Relaxed structures from a DFT study of these cases:
- tetrakis(dimethylamido)hafnium adsorbed on a full inhibitor layer of butanal (bound by butanal → C4H7O* + ½ H2; 5.6 per nm²) on bare TiN(100)
- the reaction [C4H7O]* + Hf(NMe2)4 → NMe2* + [C4H7O]Hf(NMe2)3* (Hf(NMe2)4 = tetrakis(dimethylamido)hafnium) at a full inhibitor layer of butanal (bound by butanal → C4H7O* + ½ H2; 5.6 per nm²) on bare TiN(100)
- tetrakis(dimethylamido)hafnium adsorbed on a full inhibitor layer of butanal (bound by butanal → C4H7O* + ½ H2; 5.6 per nm²), less one molecule per cell, on bare TiN(100)
- the reaction [C4H7O]* + Hf(NMe2)4 → NMe2* + [C4H7O]Hf(NMe2)3* (Hf(NMe2)4 = tetrakis(dimethylamido)hafnium) at a full inhibitor layer of butanal (bound by butanal → C4H7O* + ½ H2; 5.6 per nm²), less one molecule per cell, on bare TiN(100)
- the reaction Hf(NMe2)4 → C8H23HfN4* + H* (by C-H scission, on the surface's metal atoms; Hf(NMe2)4 = tetrakis(dimethylamido)hafnium) at a full inhibitor layer of butanal (bound by butanal → C4H7O* + ½ H2; 5.6 per nm²), less one molecule per cell, on bare TiN(100)

They can include metastable forms and reference structures, such as a clean host or a free molecule. Learned potentials proposed many of the starting structures, and made any amorphous part.

A slab (C48H94HfN84O10Ti80), relaxed in r2SCAN+rVV10 with the first 80 atoms held:
317
Lattice="13.3585 0 0 0 13.3585 0 0 0 32.5" pbc="T T F"
N 0 0 6
N 6.679 0 6
Ti 4.676 0.668 6
Ti 11.355 0.668 6
N 2.672 1.336 6
N 9.351 1.336 6
Ti 0.668 2.004 6
Ti 7.347 2.004 6
N 5.343 2.672 6
N 12.023 2.672 6
Ti 3.34 3.34 6
Ti 10.019 3.34 6
N 1.336 4.008 6
N 8.015 4.008 6
Ti 6.011 4.676 6
Ti 12.691 4.676 6
N 4.008 5.343 6
N 10.687 5.343 6
Ti 2.004 6.011 6
Ti 8.683 6.011 6
N 0 6.679 6
N 6.679 6.679 6
Ti 4.676 7.347 6
Ti 11.355 7.347 6
N 2.672 8.015 6
N 9.351 8.015 6
Ti 0.668 8.683 6
Ti 7.347 8.683 6
N 5.343 9.351 6
N 12.023 9.351 6
Ti 3.34 10.019 6
Ti 10.019 10.019 6
N 1.336 10.687 6
N 8.015 10.687 6
Ti 6.011 11.355 6
Ti 12.691 11.355 6
N 4.008 12.023 6
N 10.687 12.023 6
Ti 2.004 12.691 6
Ti 8.683 12.691 6
Ti 0 0 8.112
Ti 6.679 0 8.112
N 4.676 0.668 8.112
N 11.355 0.668 8.112
Ti 2.672 1.336 8.112
Ti 9.351 1.336 8.112
N 0.668 2.004 8.112
N 7.347 2.004 8.112
Ti 5.343 2.672 8.112
Ti 12.023 2.672 8.112
N 3.34 3.34 8.112
N 10.019 3.34 8.112
Ti 1.336 4.008 8.112
Ti 8.015 4.008 8.112
N 6.011 4.676 8.112
N 12.691 4.676 8.112
Ti 4.008 5.343 8.112
Ti 10.687 5.343 8.112
N 2.004 6.011 8.112
N 8.683 6.011 8.112
Ti 0 6.679 8.112
Ti 6.679 6.679 8.112
N 4.676 7.347 8.112
N 11.355 7.347 8.112
Ti 2.672 8.015 8.112
Ti 9.351 8.015 8.112
N 0.668 8.683 8.112
N 7.347 8.683 8.112
Ti 5.343 9.351 8.112
Ti 12.023 9.351 8.112
N 3.34 10.019 8.112
N 10.019 10.019 8.112
Ti 1.336 10.687 8.112
Ti 8.015 10.687 8.112
N 6.011 11.355 8.112
N 12.691 11.355 8.112
Ti 4.008 12.023 8.112
Ti 10.687 12.023 8.112
N 2.004 12.691 8.112
N 8.683 12.691 8.112
Ti 4.666 0.648 10.224
Ti 11.37 0.658 10.222
N 2.674 1.342 10.23
N 9.353 1.33 10.241
Ti 0.669 1.987 10.222
Ti 7.349 2.022 10.213
N 5.338 2.664 10.24
N 12.022 2.676 10.226
Ti 3.347 3.365 10.217
Ti 10.003 3.351 10.208
N 1.328 4.006 10.25
Ti 6.013 4.666 10.233
Ti 12.68 4.71 10.211
Ti 2.014 6.007 10.238
Ti 8.709 6.007 10.229
Ti 4.673 7.347 10.233
Ti 11.353 7.356 10.23
Ti 0.64 8.669 10.226
Ti 7.357 8.713 10.23
Ti 3.373 10.038 10.22
Ti 10.031 9.997 10.229
N 1.338 10.678 10.235
Ti 6.003 11.33 10.22
Ti 12.687 11.363 10.229
N 10.684 12.016 10.236
Ti 1.993 12.691 10.222
Ti 8.678 12.67 10.22
N 6.678 13.355 10.234
N 8.012 4.012 10.263
N 4.012 5.349 10.27
N 10.689 5.349 10.261
N 0.003 6.684 10.271
N 6.69 6.684 10.259
N 2.669 8.024 10.259
N 9.35 8.013 10.274
N 5.349 9.342 10.269
N 12.024 9.353 10.273
N 8.02 10.688 10.27
N 4.008 12.026 10.264
N 0.001 13.356 10.266
Ti 6.669 0.001 12.207
Ti 2.664 1.331 12.21
Ti 12.033 2.65 12.196
N 12.681 4.653 12.247
Ti 1.328 10.698 12.21
Ti 10.697 12.043 12.22
N 4.671 0.674 12.328
N 11.353 0.673 12.346
Ti 9.336 1.331 12.297
N 0.667 2.006 12.332
N 7.325 1.978 12.288
Ti 5.339 2.678 12.301
N 3.311 3.328 12.291
N 10.044 3.329 12.26
Ti 1.334 4.02 12.304
N 6.042 4.675 12.318
N 2.033 6.018 12.323
N 8.68 5.988 12.292
Ti 6.675 6.671 12.262
N 4.678 7.327 12.317
N 11.361 7.352 12.315
Ti 2.69 8.011 12.287
N 0.675 8.697 12.339
N 7.336 8.689 12.29
N 3.331 10.038 12.264
N 10.027 10.036 12.307
N 6.009 11.364 12.32
N 12.696 11.367 12.321
N 2 12.693 12.315
N 8.686 12.706 12.316
Ti 8.019 3.987 12.427
Ti 13.342 6.697 12.435
Ti 4.007 5.335 12.465
Ti 10.694 5.317 12.54
Ti 9.37 8.022 12.489
Ti 5.355 9.365 12.488
Ti 8.02 10.705 12.542
Ti 0.007 0.013 12.6
Ti 12.034 9.362 12.592
Ti 4 12.037 12.557
O 8.216 3.582 14.341
O 0.113 6.355 14.316
O 9.118 7.994 14.317
O 5.082 9.189 14.338
O 0.042 0.028 14.42
O 4.195 4.984 14.369
O 10.739 5.244 14.358
O 11.979 9.371 14.414
O 7.968 10.818 14.373
O 3.933 12.072 14.388
H 7.946 0.92 14.728
H 3.726 2.347 14.706
C 9.111 2.691 14.699
H 2.645 10.007 14.654
C 8.943 1.339 14.804
H 12.955 3.772 14.759
C 5.014 4.024 14.765
C 0.914 5.414 14.762
C 4.739 2.694 14.878
H 10.102 3.095 14.92
C 0.62 4.096 14.928
H 7.94 5.713 14.902
H 6.022 4.343 15.035
H 1.923 5.739 15.026
C 4.095 8.558 14.968
C 8.1 7.792 15.145
C 2.831 9.029 15.084
H 9.926 12.82 15.084
H 5.66 0.791 15.234
H 10.981 0.857 15.236
H 6.397 11.734 15.326
H 1.566 2.22 15.395
C 7.522 6.598 15.373
H 4.388 7.619 15.439
H 0.947 8.068 15.422
C 9.98 0.487 15.473
C 7.36 11.239 15.479
H 6.651 2.196 15.646
C 10.739 5.589 15.642
C 11.422 9.565 15.608
C 3.485 12.352 15.61
C 5.638 1.797 15.672
H 2.523 3.658 15.741
H 7.765 8.682 15.678
H 10.787 10.452 15.675
H 2.734 13.145 15.66
C 13.28 13.328 15.746
C 1.514 3.247 15.78
H 10.387 6.601 15.834
H 0.036 11.258 15.892
C 1.771 8.496 15.999
H 13.167 0.939 16.23
H 5.586 6.067 16.178
H 11.488 3.781 16.397
C 13.284 12.188 16.444
C 6.577 6.386 16.517
H 12.237 7.881 16.532
H 1.326 9.362 16.506
C 11.137 4.782 16.634
H 2.739 6.635 16.617
H 4.609 10.899 16.592
C 11.609 8.76 16.66
C 7.869 11.032 16.701
C 3.892 11.707 16.711
H 8.811 10.494 16.765
H 7.305 4.382 16.941
C 9.772 0.461 16.988
H 6.426 7.334 17.047
C 5.181 1.697 17.129
C 2.253 7.509 17.053
H 8.732 0.231 17.223
H 4.134 1.394 17.2
C 1.062 3.227 17.243
H 10.002 1.44 17.418
H 0.05 2.832 17.357
C 7.141 5.327 17.468
H 10.403 13.066 17.466
H 5.295 2.663 17.629
H 1.064 4.243 17.644
H 5.777 0.958 17.672
H 1.414 7.151 17.655
H 2.978 7.977 17.724
H 6.317 12.007 17.779
H 1.734 2.615 17.851
H 8.107 5.646 17.863
C 13.092 12.085 17.921
C 10.951 8.964 17.987
H 10.531 9.974 18.042
C 7.199 11.393 17.982
H 2.562 12.713 18.027
C 11.136 5.167 18.074
H 4.046 5.309 18.079
H 10.092 8.283 18.086
H 12.149 11.555 18.11
C 3.413 12.026 18.088
H 10.618 6.123 18.194
H 6.093 9.539 18.198
H 6.465 5.14 18.308
H 0.503 11.422 18.329
H 12.302 0.707 18.365
H 12.166 5.329 18.423
H 2.261 10.203 18.386
H 0.687 0.567 18.567
H 9.464 3.903 18.633
H 7.869 12 18.604
H 4.196 12.563 18.643
C 13.1 0.038 18.693
C 6.804 10.141 18.77
H 11.044 3.162 18.9
C 3.039 10.779 18.889
C 10.487 4.102 18.956
H 7.681 9.517 18.962
H 3.904 10.122 19.006
C 3.771 5.014 19.104
H 12.295 7.707 19.133
H 12.746 9.41 19.13
H 3.815 3.923 19.154
H 4.859 7.501 19.168
C 11.897 8.724 19.162
H 2.725 5.318 19.258
H 7.427 1.641 19.395
H 7.467 7.066 19.707
H 6.35 10.392 19.732
H 12.957 13.212 19.759
H 2.681 11.042 19.887
H 4.918 1.455 19.982
H 10.46 4.41 20.004
H 9.167 6.714 20.049
N 4.643 5.603 20.093
C 4.554 7.048 20.125
H 11.385 8.856 20.117
H 3.53 7.392 20.34
C 7.531 2.085 20.397
H 8.391 2.755 20.376
C 8.182 6.886 20.513
N 6.344 2.805 20.794
C 5.19 1.936 20.933
H 5.21 7.464 20.901
H 7.756 1.261 21.093
H 8.263 7.812 21.105
H 4.316 2.504 21.275
Hf 6.009 4.737 21.317
N 7.774 5.763 21.325
H 5.365 1.14 21.672
H 9.708 5.295 22.05
C 8.698 5.531 22.417
H 8.371 4.688 23.035
H 3.856 6.226 22.967
H 8.786 6.408 23.077
N 5.251 4.678 23.216
C 4.212 5.537 23.737
H 6.468 3.064 23.792
H 3.343 4.958 24.088
C 5.724 3.746 24.217
H 4.906 3.128 24.617
H 4.565 6.137 24.59
H 6.189 4.26 25.073

A slab (C48H94HfN84O10Ti80), relaxed in r2SCAN+rVV10 with the first 80 atoms held:
317
Lattice="13.3585 0 0 0 13.3585 0 0 0 32.5" pbc="T T F"
N 0 0 6
N 6.679 0 6
Ti 4.676 0.668 6
Ti 11.355 0.668 6
N 2.672 1.336 6
N 9.351 1.336 6
Ti 0.668 2.004 6
Ti 7.347 2.004 6
N 5.343 2.672 6
N 12.023 2.672 6
Ti 3.34 3.34 6
Ti 10.019 3.34 6
N 1.336 4.008 6
N 8.015 4.008 6
Ti 6.011 4.676 6
Ti 12.691 4.676 6
N 4.008 5.343 6
N 10.687 5.343 6
Ti 2.004 6.011 6
Ti 8.683 6.011 6
N 0 6.679 6
N 6.679 6.679 6
Ti 4.676 7.347 6
Ti 11.355 7.347 6
N 2.672 8.015 6
N 9.351 8.015 6
Ti 0.668 8.683 6
Ti 7.347 8.683 6
N 5.343 9.351 6
N 12.023 9.351 6
Ti 3.34 10.019 6
Ti 10.019 10.019 6
N 1.336 10.687 6
N 8.015 10.687 6
Ti 6.011 11.355 6
Ti 12.691 11.355 6
N 4.008 12.023 6
N 10.687 12.023 6
Ti 2.004 12.691 6
Ti 8.683 12.691 6
Ti 0 0 8.112
Ti 6.679 0 8.112
N 4.676 0.668 8.112
N 11.355 0.668 8.112
Ti 2.672 1.336 8.112
Ti 9.351 1.336 8.112
N 0.668 2.004 8.112
N 7.347 2.004 8.112
Ti 5.343 2.672 8.112
Ti 12.023 2.672 8.112
N 3.34 3.34 8.112
N 10.019 3.34 8.112
Ti 1.336 4.008 8.112
Ti 8.015 4.008 8.112
N 6.011 4.676 8.112
N 12.691 4.676 8.112
Ti 4.008 5.343 8.112
Ti 10.687 5.343 8.112
N 2.004 6.011 8.112
N 8.683 6.011 8.112
Ti 0 6.679 8.112
Ti 6.679 6.679 8.112
N 4.676 7.347 8.112
N 11.355 7.347 8.112
Ti 2.672 8.015 8.112
Ti 9.351 8.015 8.112
N 0.668 8.683 8.112
N 7.347 8.683 8.112
Ti 5.343 9.351 8.112
Ti 12.023 9.351 8.112
N 3.34 10.019 8.112
N 10.019 10.019 8.112
Ti 1.336 10.687 8.112
Ti 8.015 10.687 8.112
N 6.011 11.355 8.112
N 12.691 11.355 8.112
Ti 4.008 12.023 8.112
Ti 10.687 12.023 8.112
N 2.004 12.691 8.112
N 8.683 12.691 8.112
Ti 4.666 0.649 10.223
Ti 11.37 0.658 10.221
N 2.674 1.342 10.229
N 9.353 1.33 10.241
Ti 0.669 1.988 10.222
Ti 7.348 2.023 10.212
N 5.338 2.665 10.239
N 12.022 2.676 10.226
Ti 3.347 3.365 10.215
Ti 10.004 3.352 10.208
N 1.327 4.006 10.249
Ti 6.014 4.666 10.233
Ti 12.679 4.711 10.21
Ti 2.013 6.007 10.237
Ti 8.71 6.007 10.231
Ti 4.674 7.346 10.233
Ti 11.352 7.355 10.232
Ti 0.64 8.668 10.226
Ti 7.358 8.711 10.23
Ti 3.371 10.037 10.219
Ti 10.031 9.996 10.23
N 1.337 10.678 10.235
Ti 6.003 11.33 10.219
Ti 12.687 11.363 10.229
N 10.683 12.016 10.235
Ti 1.993 12.69 10.222
Ti 8.678 12.67 10.219
N 6.678 13.356 10.233
N 8.013 4.013 10.264
N 4.012 5.349 10.27
N 10.688 5.35 10.262
N 0.002 6.684 10.272
N 6.69 6.683 10.261
N 2.669 8.024 10.259
N 9.35 8.012 10.276
N 5.348 9.343 10.268
N 12.023 9.353 10.273
N 8.02 10.688 10.269
N 4.007 12.026 10.262
N 0.001 13.356 10.265
Ti 6.669 0 12.206
Ti 2.663 1.332 12.208
Ti 12.034 2.649 12.197
N 12.68 4.655 12.246
Ti 1.328 10.698 12.209
Ti 10.697 12.044 12.219
N 4.671 0.673 12.326
N 11.354 0.673 12.343
Ti 9.334 1.331 12.295
N 0.667 2.005 12.332
N 7.326 1.978 12.289
Ti 5.343 2.677 12.301
N 3.31 3.327 12.288
N 10.046 3.331 12.259
Ti 1.329 4.022 12.303
N 6.043 4.675 12.318
N 2.033 6.018 12.324
N 8.681 5.988 12.296
Ti 6.675 6.671 12.264
N 4.679 7.327 12.318
N 11.36 7.352 12.32
Ti 2.69 8.01 12.289
N 0.674 8.696 12.34
N 7.336 8.691 12.288
N 3.328 10.038 12.263
N 10.027 10.036 12.309
N 6.009 11.365 12.318
N 12.696 11.366 12.32
N 1.999 12.693 12.313
N 8.686 12.706 12.315
Ti 8.022 3.989 12.432
Ti 13.343 6.698 12.441
Ti 4.007 5.333 12.461
Ti 10.698 5.317 12.547
Ti 9.368 8.02 12.493
Ti 5.355 9.368 12.48
Ti 8.021 10.704 12.54
Ti 0.008 0.011 12.599
Ti 12.034 9.362 12.592
Ti 3.998 12.037 12.558
O 8.226 3.576 14.346
O 0.109 6.352 14.322
O 9.104 7.994 14.322
O 5.082 9.207 14.329
O 0.045 0.017 14.42
O 4.199 4.972 14.366
O 10.753 5.235 14.371
O 11.983 9.379 14.417
O 7.963 10.82 14.372
O 3.931 12.064 14.387
H 7.976 0.906 14.746
H 3.75 2.327 14.667
C 9.129 2.687 14.69
H 2.607 9.968 14.684
C 8.971 1.334 14.799
C 4.759 2.68 14.846
H 12.912 3.779 14.792
C 5.022 4.015 14.754
C 0.904 5.396 14.751
H 10.124 3.096 14.887
C 0.59 4.083 14.919
H 7.927 5.714 14.926
H 6.026 4.338 15.036
H 1.926 5.703 14.99
C 4.109 8.553 14.957
H 9.973 12.821 15.037
C 8.072 7.798 15.136
C 2.835 8.99 15.095
H 5.685 0.778 15.189
H 11.026 0.862 15.151
H 1.538 2.185 15.251
H 6.395 11.765 15.301
C 10.038 0.487 15.428
C 7.494 6.605 15.373
H 4.422 7.617 15.416
H 0.992 7.969 15.508
C 7.354 11.267 15.467
C 5.649 1.777 15.643
H 6.662 2.18 15.646
H 2.529 3.601 15.598
C 10.713 5.649 15.635
H 7.721 8.696 15.646
C 11.41 9.636 15.59
H 10.775 10.527 15.604
C 3.49 12.33 15.614
C 1.522 3.194 15.684
H 2.734 13.118 15.675
C 13.298 13.322 15.748
H 10.459 6.701 15.751
H 0.115 11.256 15.906
C 1.831 8.415 16.049
H 5.525 6.101 16.098
H 13.162 0.931 16.227
C 6.503 6.41 16.481
C 13.342 12.187 16.452
H 11.216 3.825 16.559
H 2.858 6.56 16.594
H 12.203 8 16.616
H 1.389 9.262 16.589
H 4.631 10.88 16.583
C 10.945 4.869 16.7
C 11.574 8.886 16.686
C 7.857 11.08 16.695
C 3.909 11.682 16.709
H 8.793 10.534 16.771
C 9.895 0.449 16.948
H 7.199 4.405 16.945
H 6.342 7.363 16.999
H 4.099 1.373 17.12
C 5.154 1.654 17.084
C 2.397 7.431 17.066
H 8.869 0.206 17.225
C 1.164 3.115 17.166
H 0.138 2.774 17.32
H 10.131 1.428 17.377
H 10.554 13.059 17.392
C 6.995 5.347 17.463
H 5.719 0.891 17.623
H 5.277 2.606 17.607
H 1.25 4.103 17.621
H 1.834 2.432 17.695
H 1.609 7.065 17.729
H 3.166 7.907 17.681
H 6.298 12.073 17.739
H 7.924 5.659 17.943
C 13.159 12.087 17.931
C 10.885 9.159 17.985
H 10.521 10.192 18.002
C 7.195 11.491 17.965
H 2.585 12.682 18.033
C 10.842 5.365 18.104
H 10.572 6.425 18.09
H 9.985 8.531 18.067
H 12.214 11.565 18.124
C 3.438 11.998 18.09
H 6.25 5.154 18.241
H 6.15 9.617 18.304
H 0.567 11.416 18.334
H 12.383 0.712 18.394
H 3.628 5.145 18.445
H 12.965 5.666 18.448
H 2.303 10.165 18.393
H 7.658 1.986 18.487
H 7.857 12.148 18.544
H 0.768 0.56 18.584
H 10.02 4.853 18.621
H 4.221 12.54 18.639
C 13.179 0.035 18.711
C 6.841 10.28 18.832
C 12.12 5.156 18.917
C 3.073 10.751 18.895
H 12.371 4.096 18.983
H 3.945 10.105 19.019
H 7.737 9.7 19.063
H 8.464 3.411 19.154
H 3.883 3.55 19.172
H 12.118 7.861 19.206
C 11.771 8.895 19.201
H 12.653 9.537 19.193
C 7.989 2.465 19.42
C 3.632 4.589 19.396
H 8.603 7.234 19.614
H 6.842 7.237 19.748
H 2.604 4.613 19.788
H 6.38 10.582 19.775
H 13.041 13.2 19.776
H 5.853 0.888 19.891
H 8.757 1.809 19.862
H 12.011 5.537 19.935
H 4.217 7.191 19.904
H 2.71 11.016 19.891
H 11.227 9.07 20.132
N 6.886 2.688 20.33
N 4.572 5.141 20.341
C 7.764 7.109 20.319
C 6.277 1.438 20.744
C 4.223 6.487 20.751
H 9.911 5.706 21.037
N 7.803 5.818 20.964
H 7.83 7.936 21.044
H 7.009 0.771 21.228
Hf 6.292 4.453 21.159
H 3.23 6.527 21.222
H 5.47 1.618 21.46
H 4.945 6.873 21.485
C 9.036 5.633 21.7
H 9.069 4.645 22.172
H 9.164 6.383 22.496
N 5.924 4.03 23.123
H 7.735 2.972 23.287
H 4.041 4.935 23.303
C 6.895 3.298 23.909
C 4.771 4.399 23.912
H 4.268 3.514 24.332
H 6.453 2.393 24.354
H 7.304 3.901 24.734
H 5.043 5.045 24.761

A slab (C48H94HfN84O10Ti80), relaxed in r2SCAN+rVV10 with the first 80 atoms held:
317
Lattice="13.3585 0 0 0 13.3585 0 0 0 32.5" pbc="T T F"
N 0 0 6
N 6.679 0 6
Ti 4.676 0.668 6
Ti 11.355 0.668 6
N 2.672 1.336 6
N 9.351 1.336 6
Ti 0.668 2.004 6
Ti 7.347 2.004 6
N 5.343 2.672 6
N 12.023 2.672 6
Ti 3.34 3.34 6
Ti 10.019 3.34 6
N 1.336 4.008 6
N 8.015 4.008 6
Ti 6.011 4.676 6
Ti 12.691 4.676 6
N 4.008 5.343 6
N 10.687 5.343 6
Ti 2.004 6.011 6
Ti 8.683 6.011 6
N 0 6.679 6
N 6.679 6.679 6
Ti 4.676 7.347 6
Ti 11.355 7.347 6
N 2.672 8.015 6
N 9.351 8.015 6
Ti 0.668 8.683 6
Ti 7.347 8.683 6
N 5.343 9.351 6
N 12.023 9.351 6
Ti 3.34 10.019 6
Ti 10.019 10.019 6
N 1.336 10.687 6
N 8.015 10.687 6
Ti 6.011 11.355 6
Ti 12.691 11.355 6
N 4.008 12.023 6
N 10.687 12.023 6
Ti 2.004 12.691 6
Ti 8.683 12.691 6
Ti 0 0 8.112
Ti 6.679 0 8.112
N 4.676 0.668 8.112
N 11.355 0.668 8.112
Ti 2.672 1.336 8.112
Ti 9.351 1.336 8.112
N 0.668 2.004 8.112
N 7.347 2.004 8.112
Ti 5.343 2.672 8.112
Ti 12.023 2.672 8.112
N 3.34 3.34 8.112
N 10.019 3.34 8.112
Ti 1.336 4.008 8.112
Ti 8.015 4.008 8.112
N 6.011 4.676 8.112
N 12.691 4.676 8.112
Ti 4.008 5.343 8.112
Ti 10.687 5.343 8.112
N 2.004 6.011 8.112
N 8.683 6.011 8.112
Ti 0 6.679 8.112
Ti 6.679 6.679 8.112
N 4.676 7.347 8.112
N 11.355 7.347 8.112
Ti 2.672 8.015 8.112
Ti 9.351 8.015 8.112
N 0.668 8.683 8.112
N 7.347 8.683 8.112
Ti 5.343 9.351 8.112
Ti 12.023 9.351 8.112
N 3.34 10.019 8.112
N 10.019 10.019 8.112
Ti 1.336 10.687 8.112
Ti 8.015 10.687 8.112
N 6.011 11.355 8.112
N 12.691 11.355 8.112
Ti 4.008 12.023 8.112
Ti 10.687 12.023 8.112
N 2.004 12.691 8.112
N 8.683 12.691 8.112
N 6.679 0.001 10.232
Ti 4.666 0.653 10.22
Ti 11.369 0.659 10.228
N 2.674 1.342 10.229
N 9.354 1.332 10.243
Ti 0.666 1.982 10.226
Ti 7.351 2.027 10.212
N 5.338 2.668 10.241
N 12.022 2.674 10.23
Ti 3.347 3.366 10.214
Ti 10.004 3.352 10.212
Ti 6.015 4.668 10.23
Ti 12.677 4.708 10.213
Ti 2.013 6.015 10.238
Ti 8.709 6.003 10.226
Ti 4.667 7.342 10.228
Ti 11.355 7.352 10.229
Ti 0.645 8.665 10.226
Ti 7.356 8.713 10.227
Ti 3.37 10.03 10.225
Ti 10.028 9.998 10.228
N 1.339 10.676 10.237
Ti 6.008 11.336 10.216
Ti 12.687 11.359 10.224
N 10.684 12.016 10.235
Ti 1.995 12.69 10.217
Ti 8.679 12.671 10.22
N 1.328 4.006 10.254
N 8.013 4.013 10.266
N 4.011 5.348 10.268
N 10.688 5.348 10.262
N 0.003 6.681 10.274
N 6.689 6.684 10.259
N 2.669 8.024 10.264
N 9.35 8.011 10.272
N 5.348 9.343 10.265
N 12.023 9.35 10.271
N 8.02 10.689 10.268
N 4.009 12.025 10.263
N 0.001 13.354 10.262
Ti 6.671 0.005 12.202
Ti 2.662 1.332 12.211
Ti 12.036 2.646 12.204
Ti 1.331 10.698 12.213
Ti 10.695 12.041 12.22
N 4.674 0.684 12.322
Ti 9.334 1.337 12.296
N 7.322 1.987 12.281
Ti 5.332 2.683 12.298
N 3.312 3.331 12.288
N 10.044 3.33 12.273
Ti 1.34 4.014 12.292
N 12.683 4.647 12.251
N 6.041 4.677 12.315
N 2.032 6.01 12.325
N 8.674 5.983 12.288
Ti 6.676 6.666 12.265
N 4.679 7.325 12.305
N 11.359 7.348 12.318
Ti 2.687 8.01 12.323
N 0.676 8.694 12.34
N 7.332 8.697 12.287
N 3.329 10.045 12.278
N 10.023 10.035 12.311
N 6.014 11.371 12.307
N 12.695 11.36 12.306
N 2.003 12.692 12.304
N 8.683 12.705 12.316
N 11.355 0.669 12.364
N 0.668 2.002 12.356
Ti 13.345 6.686 12.449
Ti 5.364 9.361 12.442
Ti 8.017 3.996 12.452
Ti 4.003 5.344 12.461
Ti 9.374 8.022 12.473
Ti 4.005 12.048 12.536
Ti 10.688 5.312 12.553
Ti 12.036 9.36 12.574
Ti 8.017 10.712 12.555
Ti 0.009 13.353 12.565
O 0.118 6.343 14.301
O 9.09 7.911 14.294
O 5.079 9.206 14.322
O 8.224 3.598 14.358
O 4.202 5.032 14.356
O 10.74 5.271 14.378
O 11.982 9.421 14.393
O 7.953 10.799 14.39
O 3.941 12.142 14.369
O 0.074 13.251 14.419
H 7.78 0.996 14.639
C 9.064 2.657 14.725
H 12.918 3.799 14.691
C 8.806 1.317 14.775
H 3.621 2.478 14.766
C 5.001 4.065 14.772
C 3.85 9.169 14.794
C 4.661 2.756 14.919
C 0.852 5.425 14.897
H 10.065 3.013 15.002
C 0.536 4.117 15.046
H 6.021 4.366 15.024
H 3.484 7.089 15.02
C 7.942 7.762 14.955
H 7.344 8.666 15.036
H 3.414 10.146 14.986
H 9.555 12.7 15.005
C 3.068 8.094 15.067
H 10.765 0.592 15.227
H 5.526 0.819 15.225
H 1.782 5.792 15.327
C 9.727 0.336 15.431
H 0.938 7.918 15.439
H 10.686 10.645 15.411
H 6.572 11.945 15.392
H 12.611 1.431 15.481
H 1.723 2.372 15.523
H 8.123 5.734 15.525
C 11.44 9.859 15.526
C 7.361 11.195 15.518
C 13.073 0.442 15.571
C 10.928 5.842 15.569
C 7.52 6.637 15.562
H 10.808 6.924 15.577
C 3.446 12.464 15.563
H 2.667 13.233 15.56
C 5.531 1.814 15.689
H 6.552 2.191 15.659
C 1.829 8.354 15.888
H 1.651 9.437 15.917
C 1.239 3.22 16.026
H 5.719 7.543 16.272
H 3.021 4.416 16.457
H 0.462 2.752 16.637
H 11.381 4.086 16.632
H 5.825 5.83 16.634
C 6.413 6.751 16.569
H 4.603 11.098 16.626
C 11.254 5.167 16.679
C 11.757 9.37 16.73
C 7.664 10.7 16.725
C 3.846 11.874 16.697
H 12.495 8.573 16.778
H 8.436 9.936 16.783
C 13.223 13.254 16.785
C 9.499 0.281 16.939
H 0.326 12.272 16.865
C 2.209 3.905 16.974
C 5.087 1.684 17.145
H 8.446 0.097 17.161
H 4.052 1.347 17.215
H 2.151 6.748 17.319
C 2.004 7.83 17.314
H 9.785 1.228 17.402
H 7.671 2.571 17.41
H 10.085 12.838 17.392
H 7.082 4.236 17.51
H 2.656 3.172 17.647
H 1.678 4.638 17.586
H 5.709 0.961 17.68
H 12.221 1.503 17.74
H 5.171 2.644 17.657
H 8.802 3.885 17.736
H 2.879 8.278 17.79
H 10.485 10.693 17.796
H 6.419 12.025 17.833
C 7.784 3.522 17.945
H 11.249 6.889 17.917
C 7.012 7.084 17.942
H 1.13 8.05 17.932
H 7.513 8.053 17.897
C 12.741 0.581 18.025
C 11.566 5.844 17.975
C 11.134 9.837 18.002
C 6.963 11.088 17.989
C 3.329 12.225 18.046
H 2.593 13.028 17.951
H 12.657 5.865 18.112
H 7.76 6.342 18.235
H 6.196 10.334 18.223
H 1.878 10.616 18.233
H 10.476 9.052 18.403
H 11.985 13.317 18.52
H 1.256 1.523 18.614
H 4.212 6.137 18.555
H 6.252 7.114 18.723
H 12.808 11.009 18.738
H 4.147 12.629 18.655
C 2.719 11.037 18.787
H 4.282 4.402 18.886
H 3.458 10.243 18.917
C 0.47 0.904 19.051
C 12.158 10.2 19.077
H 8.645 11.973 19.059
H 9.849 5.211 19.161
C 10.941 5.176 19.198
C 7.882 11.205 19.204
H 11.237 4.124 19.258
H 12.794 9.344 19.315
H 8.151 1.32 19.434
N 7.536 3.356 19.356
C 4.135 5.383 19.354
H 8.395 10.259 19.394
H 0.934 13.351 19.432
H 3.101 5.409 19.732
H 9.424 2.495 19.831
H 2.366 11.328 19.779
H 0.048 1.443 19.903
C 8.347 2.288 19.92
H 11.667 10.519 19.999
H 11.263 5.665 20.12
H 7.31 11.46 20.098
H 4.143 0.847 20.25
H 5.91 0.913 20.324
N 5.102 5.6 20.41
H 4.974 7.712 20.387
Hf 6.286 4.003 20.824
C 4.998 1.131 20.885
H 8.14 2.159 20.994
C 4.897 6.86 21.082
N 4.934 2.527 21.253
H 2.821 2.544 21.353
H 3.896 6.918 21.539
H 9.244 4.608 21.596
H 4.977 0.469 21.765
H 5.642 7 21.867
C 3.701 2.822 21.954
H 3.624 3.891 22.173
N 7.345 4.521 22.483
C 8.776 4.708 22.578
H 3.627 2.276 22.908
H 9.029 5.705 22.968
H 9.242 3.971 23.252
H 5.619 4.475 23.683
C 6.7 4.626 23.774
H 6.857 5.617 24.226
H 7.078 3.877 24.487
